Relaxed surfaces of La2Si2O7 (P21/c)

Miller indices refer to the conventional cell with roughly a = 5.5 Å, b = 8.8 Å, c = 14.2 Å, beta = 112.2°. A slab's termination, or an adsorbate's site, needn't be the most stable one. Unless it was free, the lattice is the bulk crystal's, which may come from another functional.

A (11-5) slab (32 La, 112 O and 32 Si atoms), relaxed in r2SCAN+rVV10 with the first 78 atoms held:
176
Lattice="10.2954 0 0 -1.1096 22.6903 0 0 0 28.4759" pbc="T T F"
La 5.37 1.905 11.912
O 2.941 2.093 11.898
O 6.626 20.674 11.863
O 8.668 6.384 12.051
La 6.807 10.611 12.346
O 0.583 1.261 12.38
O 3.861 4.874 12.532
O 1.734 6.93 12.665
O 9.453 10.471 12.674
Si 5.242 21.01 12.66
O 0.097 14.799 12.817
O 5.16 14.993 12.781
Si 4.67 16.547 12.828
O -0.018 18.817 12.823
La 8.992 0.085 12.928
La 9.074 4.081 12.894
Si 5.378 5.279 12.883
Si 1.033 13.469 12.93
La 7.633 14.667 12.918
La 7.715 18.662 12.884
Si 1.742 2.201 12.984
O 1.251 3.755 13.031
O 6.314 3.949 12.995
O 5.32 22.621 12.989
O 7.254 8.277 13.138
O 4.677 11.818 13.148
Si 0.06 20.428 13.152
O 2.551 13.874 13.28
O 5.828 17.486 13.432
La -0.395 8.136 13.467
O 8.039 12.363 13.762
O 3.47 16.654 13.914
La 1.041 16.842 13.9
O 8.972 20.764 13.95
Si 9.417 11.485 13.953
O 0.438 12.428 14.03
O 1.378 20.809 14.015
O 8.594 16.559 14.115
O 5.217 20.304 14.106
O 8.654 2.193 14.369
O 5.277 5.938 14.361
O 3.138 10.069 14.446
O 2.197 1.688 14.461
O 4.9 1.733 14.526
Si 4.454 11.012 14.523
La 2.534 5.655 14.576
O 0.105 5.843 14.562
O 5.833 10.134 14.714
O 8.043 5.011 15.043
La 3.971 14.361 15.009
O 1.025 8.623 15.196
Si 3.515 2.069 15.324
O 9.194 10.679 15.328
O 6.617 14.22 15.338
O 2.324 18.742 15.445
Si 2.543 9.028 15.546
O 7.557 18.548 15.481
Si 1.834 20.296 15.492
La 4.879 22.412 15.548
O 7.442 22.567 15.487
La 6.156 3.835 15.592
Si 9.201 5.95 15.648
La 6.238 7.83 15.557
Si 8.493 17.218 15.593
La 4.797 18.416 15.582
O 3.594 3.68 15.653
O 8.711 7.504 15.695
O 3.479 7.698 15.659
Si 8.63 1.487 15.816
O 4.418 12.026 15.802
O 1.841 15.567 15.811
O -0.285 17.623 15.944
La 7.065 11.886 16.13
O 2.992 21.236 16.096
O 5.203 16.113 16.425
O 7.245 1.823 16.613
O 0.635 20.404 16.578
La 8.501 20.592 16.564
O 9.972 4.826 8.287
O 8.902 2.498 9.138
O 6.982 18.097 9.084
Si 10.115 3.551 9.262
O 2.492 10.268 9.322
O -0.644 17.136 9.31
O 2.478 17.605 9.339
O 4.721 21.099 9.302
O 1.256 2.762 9.433
O 8.819 13.762 9.53
La 6.82 20.469 9.49
La 9.581 6.59 9.719
O 2.019 20.842 9.745
O 6.509 1.589 9.95
Si 8.222 17.612 9.966
O 1.756 6.54 10.055
Si 7.867 12.698 10.146
O 8.823 0.045 10.197
Si 8.091 1.526 10.189
O 8.256 11.185 10.213
O 2.768 15.017 10.242
La 0.253 15.231 10.303
Si 3.477 21.358 10.277
La 1.877 0.359 10.448
O 7.645 8.027 10.439
La 0.825 18.951 10.356
La 0.546 10.836 10.474
Si 2.891 16.63 10.52
O 4.184 0.209 10.65
Si 3.442 10.075 10.627
O 8.638 19.094 10.647
O 10.06 4.417 10.717
O 4.956 10.656 10.693
La 2.231 4.429 10.895
O 0.534 8.534 11.076
O 3.312 8.502 11.136
O 6.69 13.108 11.133
Si 1.931 7.659 11.228
La 3.856 13.066 11.345
O 8.024 16.557 11.25
O 4.253 17.007 11.327
O 0.932 12.987 11.362
O 1.584 16.899 11.558
O 8.249 2.11 11.725
O 2.583 11.025 11.673
O 3.932 20.656 11.737
O 0.091 21.222 11.745
O 5.994 6.321 11.786
Si 7.309 7.284 11.808
O 3.485 1.275 16.731
O 9.939 1.841 16.739
Si 6.562 15.213 16.668
O 7.877 16.176 16.69
O 0.993 11.472 16.803
O 5.622 20.387 16.751
O 1.992 5.598 16.917
O 9.618 5.49 17.149
La -0.281 9.431 17.131
O 2.644 9.51 17.114
O 5.847 5.94 17.225
Si 1.645 14.838 17.248
O 7.181 9.389 17.343
O 0.264 13.995 17.34
O 3.041 13.963 17.4
La 1.345 18.068 17.58
O 5.233 3.403 17.829
O 8.915 11.841 17.783
Si 0.133 12.422 17.849
O 3.812 18.08 17.759
O -0.608 22.288 17.826
Si 0.684 5.867 17.956
La 3.03 11.661 18.002
O 6.226 14.47 18.037
La 1.699 22.138 18.028
La 2.751 3.546 18.12
Si 0.099 1.139 18.199
La 3.322 7.266 18.173
O 0.808 7.48 18.234
Si 6.004 9.799 18.33
O 5.615 11.312 18.262
Si 5.78 20.971 18.287
O 5.048 22.452 18.279
O 1.82 15.957 18.421
Si 5.649 4.885 18.51
O 7.362 20.908 18.526
O 1.557 1.655 18.73
La 4.291 15.907 18.757
O 5.052 8.735 18.946
La 7.051 2.028 18.986
O 2.32 19.735 19.043
O 1.098 4.892 19.137
O 9.15 1.398 19.174
O 4.219 5.361 19.166
O 1.084 12.229 19.154
Si 3.756 18.946 19.214
O 4.969 19.999 19.338
O 6.889 4.4 19.392
O 3.899 17.671 20.188

A (111) slab (24 La, 84 O and 24 Si atoms), relaxed in r2SCAN+rVV10 with the first 58 atoms held:
132
Lattice="10.2954 0 0 -4.6854 15.9837 0 0 0 28.5771" pbc="T T F"
O 7.344 9.65 11.842
La -1.676 14.726 12.018
O 1.083 14.829 12.149
La 5.927 1.443 12.232
Si 2.604 10.459 12.165
O -4.149 14.868 12.343
O 8.49 1.506 12.386
O 6.368 4.005 12.41
O 4.026 6.627 12.453
La 8.93 4.068 12.564
O -1.207 6.665 12.646
Si -2.728 11.035 12.631
La 1.553 6.768 12.777
O 2.828 11.845 12.954
La 5.215 8.863 13.058
O 2.569 9.193 13.194
O 6.189 11.237 13.507
O 6.635 7.14 13.566
O -1.412 10.969 13.575
O 0.522 4.63 13.733
O 3.429 0.241 13.888
O -0.715 13.553 13.925
Si 5.656 14.84 13.897
Si 8.568 1.197 14.001
Si 8.153 6.794 13.975
O 4.457 13.755 14.018
O 4.838 2.489 14.231
O 2.136 2.554 14.185
La 2.028 13.771 14.206
O 7.184 0.403 14.346
O 9.886 0.338 14.392
La 5.309 5.105 14.371
Si 3.454 1.696 14.577
O 2.88 5.121 14.56
Si -0.816 12.082 14.602
O 8.592 2.652 14.689
Si 1.68 4.037 14.68
O 8.051 5.324 14.652
O -3.481 14.246 14.844
O -1.547 7.907 15.002
O 0.701 11.737 15.012
O 1.147 7.639 15.07
O 4.767 9.683 15.383
La 2.121 10.014 15.519
O 4.509 7.032 15.623
La 5.784 12.108 15.8
Si -0.231 7.841 15.946
O -1.752 12.211 15.931
La -1.594 14.809 16.013
O 3.311 12.249 16.124
O 3.532 1.386 16.191
O 1.19 4.009 16.235
O 0.968 14.872 16.167
La 6.094 1.449 16.345
O 6.253 4.047 16.428
Si 4.732 8.417 16.412
La 9.012 4.15 16.559
O -0.008 9.226 16.735
O 0.421 15.114 7.962
O -0.191 12.415 8.069
O 3.289 1.664 8.538
La 5.432 1.264 8.563
O 1.02 4.302 8.667
O 1.225 8.902 8.675
Si 0.214 13.791 8.825
La 1.414 6.564 8.982
La -1.85 11.734 9.307
O 1.555 13.586 9.772
O -0.954 9.807 9.888
O -1.046 13.852 9.915
Si 2.762 1.484 10.046
O 3.255 7.027 10.005
O 6.331 2.872 10.119
Si 0.612 9.317 10.081
O 6.913 0.214 10.19
Si 0.964 3.786 10.186
O 1.604 0.359 10.278
O 5.019 5.151 10.39
O -0.307 2.835 10.609
O 7.707 5.241 10.568
La 9.664 0.518 10.672
O 2.289 2.92 10.652
Si 6.369 4.347 10.782
La -2.214 7.653 10.815
O 5.758 7.676 10.809
Si 2.076 14.697 10.827
O 4.071 0.912 10.884
Si 4.524 6.629 10.883
O 0.421 7.891 10.89
O 0.89 5.175 11.063
O 1.378 10.391 11.084
O 3.619 14.354 11.208
O 4.082 10.382 11.426
O -2.728 12.286 11.562
La 4.878 12.552 11.887
La 2.459 6.324 16.69
O -0.231 6.59 17.015
O 3.255 8.495 17.151
O 3.718 4.522 17.369
O 5.959 8.485 17.493
O -3.849 13.701 17.515
O 7.951 1.981 17.693
O 6.916 10.986 17.687
Si 2.812 12.248 17.694
Si 5.261 4.179 17.75
La -0.745 11.224 17.763
O 1.578 11.2 17.768
Si 0.967 14.529 17.795
La 2.358 2.375 17.905
O 5.048 15.956 17.925
O 2.033 0.058 17.968
O -0.371 13.635 18.009
O 2.317 13.725 18.187
O 0.122 2.534 18.299
O 5.108 2.678 18.387
Si -3.923 15.09 18.391
O 5.69 0.021 18.458
Si 9.26 1.409 18.531
Si 6.724 9.559 18.496
O 4.081 11.849 18.572
O 8.382 5.024 18.662
O -2.005 9.07 18.689
O 5.782 5.29 18.805
La -1.11 7.142 19.27
La 5.923 12.312 19.595
Si 7.122 5.086 19.752
O 6.111 9.975 19.902
O -3.979 14.575 19.91
O 8.733 1.229 20.039
La 6.59 1.628 20.014
O 7.527 6.461 20.508
O 6.916 3.763 20.616

A (010) slab (16 La, 56 O and 16 Si atoms), relaxed in r2SCAN+rVV10:
88
Lattice="5.4034 0 0 -0.1175 13.1412 0 0 0 32.9865" pbc="T T F"
O 3.899 3.747 7.397
Si 4.657 2.556 8.05
O 0.753 2.619 8.444
O 3.839 1.259 8.506
La 3.815 5.667 8.813
O 2.557 7.637 9.007
O 5.259 7.45 9.196
O 0.619 10.674 9.257
La 4.107 9.654 9.586
O 1.479 5.391 9.701
Si 1.288 7.018 9.805
O 3.529 12.066 9.902
Si 3.886 0.505 9.986
O 4.052 4.13 10.56
La 1.322 3.074 10.701
O 5.236 0.907 10.8
O 2.658 1.089 10.892
La 1.2 11.911 10.911
O 1.346 7.449 11.382
O 2.583 9.843 11.471
O -0.045 9.709 11.814
Si 1.368 8.929 12.051
Si 4.048 4.208 12.197
O 2.729 3.446 12.736
O 5.36 3.372 12.661
O 4.095 5.733 12.764
La 3.982 1.101 13.097
O 2.531 12.12 13.361
O -0.095 12.278 13.419
O 1.697 8.835 13.622
La 3.905 10.105 13.794
O 1.577 1.218 14.064
Si 1.265 12.756 14.172
Si 4.071 6.194 14.334
O 4.308 7.777 14.491
La 1.293 3.489 14.873
O 4.352 2.281 15.018
O 2.718 5.722 15.119
O 5.308 5.518 15.187
La 1.24 7.73 15.546
O 1.278 12.288 15.733
O -0.07 9.953 15.808
O 2.546 9.939 16.092
Si 1.191 10.8 16.383
Si 4.095 2.341 16.604
O 2.74 3.202 16.894
O 5.356 3.188 17.178
O 4.008 0.854 17.254
La 4.046 5.411 17.44
O -0.022 7.624 17.799
O 2.568 7.419 17.868
O 0.934 10.86 17.968
La 3.993 9.652 18.113
O 0.978 5.364 18.496
Si 1.215 6.947 18.652
Si 4.021 0.385 18.814
O 3.709 11.923 18.923
La 1.381 3.036 19.192
O 3.589 4.306 19.364
O 5.381 0.863 19.567
O 2.755 1.021 19.625
La 1.304 12.04 19.89
O 1.191 7.408 20.222
O 2.557 9.695 20.251
O -0.074 9.77 20.325
Si 1.238 8.933 20.789
Si 3.918 4.212 20.936
O 5.331 3.432 21.172
O 2.703 3.298 21.515
O 3.94 5.693 21.605
La 4.086 1.23 22.075
O 2.627 12.052 22.095
O 0.05 12.234 22.187
La 3.964 10.067 22.286
O 1.234 9.011 22.427
Si 1.4 12.636 23.001
O 1.757 1.075 23.085
Si 3.998 6.124 23.181
O 3.807 7.75 23.285
La 1.179 3.487 23.401
O 4.667 2.468 23.729
O 0.027 5.691 23.79
O 2.729 5.504 23.98
La 1.471 7.475 24.174
O 4.533 10.522 24.543
O 1.447 11.883 24.481
Si 0.629 10.586 24.937
O 1.387 9.394 25.59

A (110) slab (24 La, 84 O and 24 Si atoms), relaxed in r2SCAN+rVV10 with the first 58 atoms held:
132
Lattice="10.2954 0 0 2.7742 13.8901 0 0 0 30.3446" pbc="T T F"
O 4.04 2.543 12.222
O 9.089 8.54 12.171
La 11.848 8.675 12.269
Si 6.705 0.395 12.578
O 6.368 5.916 12.668
La 8.93 6.018 12.799
O 6.635 9.247 12.927
O 8.222 0.174 13.067
La 5.927 3.402 13.194
O 8.49 3.505 13.325
Si 8.153 9.026 13.415
La 3.01 0.746 13.724
O 5.769 0.88 13.822
O 10.817 6.877 13.771
O 0.537 0.97 13.997
O 4.767 12.189 13.983
La 12.417 12.544 14.024
O 8.748 10.377 14.1
O 11.443 10.137 14.239
La 5.309 7.509 14.256
O 2.88 7.575 14.433
O 8.051 7.795 14.467
O 2.136 5.004 14.771
O 4.838 4.953 14.833
Si 1.68 6.564 14.844
O 4.509 9.703 14.936
Si 8.568 3.647 14.963
Si 10.064 10.57 15.027
O 3.429 2.697 15.115
O 8.592 5.234 15.229
Si 4.732 11.251 15.318
Si 3.454 4.284 15.381
O 10.287 12.118 15.409
Si 10.342 1.366 15.501
O 7.184 2.978 15.512
O 9.886 2.927 15.573
O 3.97 0.135 15.878
O 9.142 0.355 15.912
La 6.713 0.422 16.089
O 3.353 11.684 16.106
O 6.048 11.444 16.244
O 11.485 6.961 16.347
La 2.379 9.277 16.321
O 10.028 9.631 16.362
O 6.253 7.05 16.523
O 1.205 1.053 16.574
La 9.012 7.185 16.621
Si 6.643 12.795 16.93
O 3.532 4.426 17.019
La 6.094 4.528 17.151
O 3.799 7.757 17.278
O 8.161 12.574 17.418
La 3.091 1.912 17.545
O 5.654 2.015 17.677
Si 5.317 7.536 17.766
O 7.981 5.388 18.122
La 2.948 13.146 18.075
O 5.707 13.281 18.173
O 11.337 9.501 7.699
La 11.64 7.452 8.701
O 9.18 10.666 8.805
Si 10.748 10.347 8.934
O 1.071 5.109 8.978
O 11.679 11.65 9.404
La 5.584 2.199 9.706
O 3.355 2.478 9.684
O 3.153 8.159 9.682
O 7.499 13.838 9.676
La 2.146 0.165 9.809
O 4.083 11.934 9.902
O 5.669 9.048 10.136
La 8.069 9.13 10.102
O 10.783 9.235 10.184
O 4.997 6.477 10.439
Si 2.53 12.152 10.427
O 7.714 6.522 10.54
Si 4.489 8.025 10.538
Si 11.231 5.059 10.572
O 12.839 13.804 10.589
O 6.206 4.181 10.737
O 7.214 11.24 10.762
Si 7.513 12.793 10.936
Si 6.357 5.805 11.006
O 11.086 6.61 11.065
Si 2.838 2.924 11.178
O 10.024 4.166 11.214
O 2.33 4.431 11.274
O 6.861 1.64 11.514
O 1.687 1.804 11.516
O 6.127 13.301 11.726
O 8.849 12.996 11.84
La 9.617 1.95 11.908
La 5.125 10.739 11.893
O 2.493 11.368 11.875
O 4.049 8.453 12.079
O 10.747 13.368 18.266
La 2.405 5.981 18.437
O 5.947 8.825 18.505
O 12.302 10.453 18.469
La 9.671 11.082 18.452
O 8.669 8.52 18.619
O 10.334 6.127 18.829
O 5.16 6.291 18.83
O 9.692 3.5 19.07
O 1.998 3.765 19.131
Si 9.184 5.007 19.167
O 0.936 1.32 19.279
Si 5.665 2.126 19.339
Si 7.283 9.027 19.409
O 5.816 3.75 19.608
O 7.582 10.58 19.582
O 4.308 1.408 19.805
Si 0.791 2.872 19.773
O 1.957 8.017 19.756
Si 10.307 13.796 19.807
O 7.024 1.454 19.906
Si 1.97 9.669 19.917
O 4.013 12.586 20.16
La 6.727 12.691 20.243
O 9.127 12.772 20.209
O 10.713 9.887 20.442
La 9.876 7.766 20.536
La 6.437 5.731 20.639
O 8.667 5.453 20.66
O 7.297 7.983 20.669
O 11.642 13.662 20.663
O 3.117 10.171 20.941
O 0.656 2.822 21.367
Si 4.048 11.474 21.41
O 5.616 11.155 21.54
La 0.382 0.478 21.643
O 3.459 12.32 22.646

A (101) slab (40 La, 140 O and 40 Si atoms), relaxed in r2SCAN+rVV10:
220
Lattice="8.7635 0 0 0 16.9396 0 0 0 37.6589" pbc="T T F"
O 6.816 4.581 7.988
O 7.46 7.306 8.005
La 7.065 9.595 8.618
Si 6.678 6.018 8.664
O 1.101 4.32 8.89
O 5.123 6.41 8.969
O 3.057 0.929 9.072
O 5.579 1.871 9.333
Si 4.041 2.098 9.328
La 0.883 6.712 9.277
O 5.044 9.035 9.388
O 8.191 0.824 9.521
O 0.416 9.203 9.452
La 7.726 3.151 9.563
O 3.531 3.539 9.752
O 6.42 11.522 9.814
O 2.898 7.478 9.896
Si 4.485 7.593 9.887
O 5.677 14.165 10.037
O 7.492 5.865 10.113
Si 1.971 3.92 10.184
La 6.25 16.61 10.349
La 1.298 0.218 10.609
Si 6.504 12.904 10.644
O 1.291 2.638 10.91
O 8.062 13.277 10.919
O 3.233 11.238 10.98
Si 0.161 9.131 11.063
O 1.918 5.138 11.225
O 7.306 9.064 11.157
O 1.501 14.641 11.211
La 3.545 13.576 11.31
O 4.92 7.499 11.467
O 0.662 7.688 11.606
O 8.093 15.887 11.555
O 4.087 16.176 11.556
La 5.295 10.085 11.758
Si 0.013 14.428 11.809
O 0.782 10.387 11.868
O 7.412 3.784 11.986
O 6.632 1.2 12.138
O 5.747 12.591 12.09
Si 2.313 10.78 12.244
La 7.107 6.531 12.372
La 2.781 6.881 12.645
Si 6.619 2.649 12.842
O 3.086 9.502 12.929
O 1.233 0.777 12.99
O 5.083 3.097 13.145
Si 4.311 15.924 13.148
La 0.963 3.409 13.292
O 2.369 12.037 13.256
O 8.614 14.216 13.408
O 3.592 14.501 13.527
O 5.867 15.625 13.483
O 5.126 5.755 13.57
O 0.352 5.842 13.691
O 2.912 4.519 13.835
La 7.816 16.782 13.948
O 3.685 0.19 14.043
Si 4.496 4.333 14.03
O 6.424 8.179 14.043
O 7.508 2.44 14.211
O 5.719 10.743 14.172
Si 2.129 0.543 14.354
La 6.096 13.296 14.473
Si 6.523 9.528 14.911
La 1.701 13.645 14.892
O 3.123 7.628 15.029
O 1.363 16.272 15.139
O 2.005 1.93 15.157
O 8.07 9.91 15.229
Si 0.101 5.696 15.291
La 3.418 10.162 15.376
O 4.82 4.135 15.613
O 7.292 5.56 15.593
O 8.071 12.558 15.663
O 0.714 4.269 15.756
O 4.054 12.692 15.778
La 5.355 6.7 15.934
O 1.503 11.286 15.943
O 0.738 6.95 16.11
Si 8.676 11.125 16.127
O 6.837 14.934 16.145
O 7.473 0.556 16.307
O 5.668 9.24 16.286
Si 2.283 7.325 16.41
La 7.141 3.172 16.557
La 2.743 3.491 16.853
Si 6.673 16.272 17.033
O 3.086 6.11 17.15
O 1.265 14.359 17.204
O 2.399 8.68 17.272
O 5.118 16.633 17.308
Si 4.316 12.47 17.376
La 0.983 16.926 17.543
O 5.164 2.363 17.738
O 8.357 10.918 17.711
O 5.891 12.319 17.657
O 2.938 1.132 17.837
O 3.696 11.038 17.806
O 0.38 2.496 17.905
La 7.823 13.448 18.104
Si 4.504 0.943 18.158
O 3.683 13.702 18.231
O 6.429 4.72 18.283
O 5.736 7.317 18.338
O 7.492 15.977 18.425
Si 2.144 14.083 18.566
La 6.062 9.935 18.675
La 1.68 10.251 18.984
Si 6.526 6.103 19.093
O 3.11 4.21 19.233
O 1.354 12.87 19.32
O 8.065 6.484 19.428
O 2.047 15.467 19.376
Si 0.122 2.303 19.501
La 3.442 6.738 19.554
O 4.761 0.751 19.754
O 7.32 2.115 19.822
O 0.783 0.884 19.921
O 8.078 9.148 19.853
O 3.976 9.269 19.948
O 1.509 7.867 20.002
La 5.365 3.26 20.116
Si 8.698 7.716 20.282
O 0.736 3.553 20.351
O 6.78 11.507 20.386
O 5.647 5.828 20.455
O 7.468 14.077 20.509
Si 2.291 3.914 20.626
La 7.125 16.696 20.805
La 2.759 0.074 21.102
Si 6.665 12.861 21.248
O 3.092 2.691 21.352
O 1.286 10.947 21.373
O 2.455 5.253 21.514
Si 4.295 9.061 21.532
O 5.119 13.237 21.549
O 5.884 8.901 21.716
La 0.973 13.487 21.725
O 8.436 7.495 21.881
O 5.096 15.917 21.903
O 3.69 7.628 21.996
O 0.438 16.052 22.046
O 2.91 14.626 22.066
La 7.8 10.024 22.283
O 3.688 10.276 22.43
Si 4.483 14.491 22.368
O 6.386 1.317 22.502
O 5.744 3.915 22.52
O 7.505 12.558 22.63
Si 2.142 10.658 22.747
La 6.083 6.542 22.766
La 1.715 6.891 23.186
Si 6.511 2.704 23.305
O 3.126 0.807 23.448
O 1.337 9.443 23.487
O 8.067 3.056 23.616
O 2.042 12.008 23.616
Si 0.114 15.853 23.629
La 3.435 3.404 23.711
O 7.294 15.667 23.824
O 4.734 14.344 23.968
O 7.974 5.685 24.132
O 0.744 14.431 24.089
O 1.485 4.561 24.175
O 4.232 5.97 24.25
O 6.751 8.15 24.403
La 5.345 16.777 24.367
O 0.701 0.15 24.514
Si 8.693 4.262 24.511
O 5.614 2.469 24.669
O 7.467 10.685 24.73
Si 2.238 0.598 24.817
La 7.163 13.306 25.014
La 2.725 13.656 25.287
Si 6.695 9.407 25.415
O 2.251 2.047 25.521
O 1.365 7.595 25.569
O 3.03 16.402 25.673
Si 4.395 5.759 25.85
O 5.164 9.8 25.791
La 0.913 10.102 25.901
O 8.469 4.011 26.103
O 3.711 4.3 26.104
O 5.044 12.498 26.053
O 0.539 12.687 26.191
La 7.927 6.61 26.348
O 5.883 5.546 26.448
O 6.3 15.048 26.434
O 2.924 11.123 26.502
Si 4.542 11.056 26.596
O 5.673 0.608 26.749
O 3.68 6.909 26.74
O 7.614 8.948 26.679
La 5.68 3.028 27.05
Si 2.122 7.283 27.015
La 1.868 3.577 27.31
O 3.11 14.321 27.546
Si 6.353 16.266 27.475
O 1.295 6.021 27.622
O 2.038 8.664 27.845
Si 0.104 12.594 27.772
O 7.28 12.708 27.762
O 7.913 16.648 27.907
La 3.344 0.096 28.096
O 3.809 2.423 28.138
O 4.798 10.983 28.207
Si 8.422 1.149 28.331
O 1.197 1.376 28.326
O 0.662 11.151 28.27
La 5.264 13.474 28.382
O 7.438 2.318 28.587
O 0.742 13.777 28.69
O 5.482 15.866 28.769
La 2.684 10.592 29.041
Si 2.296 14.168 28.995
O 3.079 12.88 29.654
O 2.434 15.605 29.671

A (11-2) slab (24 La, 84 O and 24 Si atoms), relaxed in r2SCAN+rVV10 with the first 62 atoms held:
132
Lattice="10.2954 0 0 -2.8975 13.9562 0 0 0 30.1245" pbc="T T F"
O 6.368 8.49 11.888
La -1.365 8.652 11.927
La 5.309 10.725 12.136
O -2.244 11.081 12.122
O 0.522 9.93 12.151
O 2.88 10.888 12.233
O -0.267 13.698 12.459
Si 2.882 5.151 12.609
La 2.379 13.395 12.648
La 2.183 2.11 13.146
Si 1.68 10.354 13.185
O 4.829 1.807 13.335
O 1.682 4.617 13.561
O 4.04 5.575 13.643
O 6.806 4.424 13.671
La -0.746 4.78 13.657
La 5.927 6.853 13.867
O 8.49 7.015 13.905
O 2.136 9.088 14.101
O 1.19 11.601 14.113
O 4.838 9.087 14.181
O 6.253 11.781 14.194
La -1.283 11.947 14.187
O -1.703 9.554 14.316
O 3.799 12.804 14.344
O 0.054 2.64 14.494
O 8.81 0.463 14.557
O 1.209 0.362 14.814
Si 5.317 12.936 14.864
Si 4.794 1.906 14.964
Si 3.454 8.906 15.027
Si 8.568 8.147 15.097
Si -0.17 1.192 15.161
O 3.415 2.735 15.31
Si 6.705 4.118 15.261
O 4.57 0.457 15.63
O 6.109 2.635 15.567
O 8.222 4.249 15.781
O 3.429 7.499 15.809
La 3.01 5.107 15.938
O 5.769 5.273 15.93
O 7.184 7.966 15.943
O 0.537 5.452 16.012
O -0.41 7.965 16.023
O 3.532 10.039 16.219
La 6.094 10.201 16.258
O -2.314 11.478 16.482
La 2.473 12.274 16.467
O 5.215 12.63 16.453
O 0.044 12.436 16.564
O -0.205 1.291 16.79
Si 0.046 6.7 16.94
La 2.441 0.988 16.979
La -0.653 3.658 17.477
Si -1.156 11.902 17.515
O 1.993 3.356 17.666
O -1.153 6.166 17.892
O 3.97 5.973 18.002
La 6.713 6.328 17.988
O 1.205 7.124 17.974
La 3.091 8.402 18.197
O 5.654 8.564 18.236
O 4.979 9.652 7.58
La 5.371 11.75 8.338
O 2.645 8.726 8.668
Si 4.194 9.053 8.859
O 4.53 13.762 8.982
O -0.442 3.126 9.227
O 1.062 5.491 9.604
O 5.044 7.831 9.608
La 1.886 3.247 9.669
La 8.931 5.452 9.657
O -0.999 10.322 9.942
O 4.167 10.378 9.889
O 7.691 7.303 9.979
La 1.469 10.254 9.988
O 6.763 11.298 9.971
O -1.506 12.943 10.214
O 2.739 1.278 10.373
O 0.566 8.026 10.37
Si 7.478 0.292 10.513
Si -2.021 11.415 10.528
O 1.169 12.786 10.5
Si 9.402 2.599 10.719
Si 6.197 7.387 10.651
O 8.909 1.091 10.787
Si 1.065 6.596 10.82
Si -0.162 13.649 10.813
O 6.296 1.333 10.983
O 8.294 3.715 11.221
O 5.936 5.929 11.346
O 4.527 12.999 11.546
O 0.49 2.829 11.567
O 3.314 3.909 11.615
O -0.287 6.082 11.678
O 2.411 6.439 11.714
La 5.849 3.453 11.778
La 6.173 13.601 18.347
O -0.685 10.614 18.41
O 2.013 10.971 18.446
O -1.588 13.144 18.509
O 4.134 0.269 18.558
O 7.494 4.055 18.578
O 6.085 11.125 18.778
O 3.728 13.339 18.903
O 8.623 1.765 19.141
O 6.01 2.006 19.337
Si 1.888 3.404 19.312
Si 0.662 10.458 19.304
Si 5.517 0.498 19.405
Si 5.825 9.667 19.474
Si 7.441 2.805 19.612
O 0.557 4.267 19.624
Si 3.747 5.639 19.596
O 1.885 1.82 19.752
O 1.161 9.028 19.755
O 3.232 4.11 19.91
La 0.257 6.8 20.137
O 4.331 9.75 20.146
O 5.258 5.756 20.153
O 2.726 6.732 20.183
O 7.854 6.675 20.236
O 6.978 9.222 20.517
O 0.664 11.562 20.521
La 3.09 11.601 20.467
La -0.159 13.806 20.455
O 2.169 13.928 20.897
O 7.491 3.292 21.143
Si 7.828 8.001 21.265
O -0.919 8.328 21.457
La 6.651 5.303 21.787
O 7.042 7.402 22.544
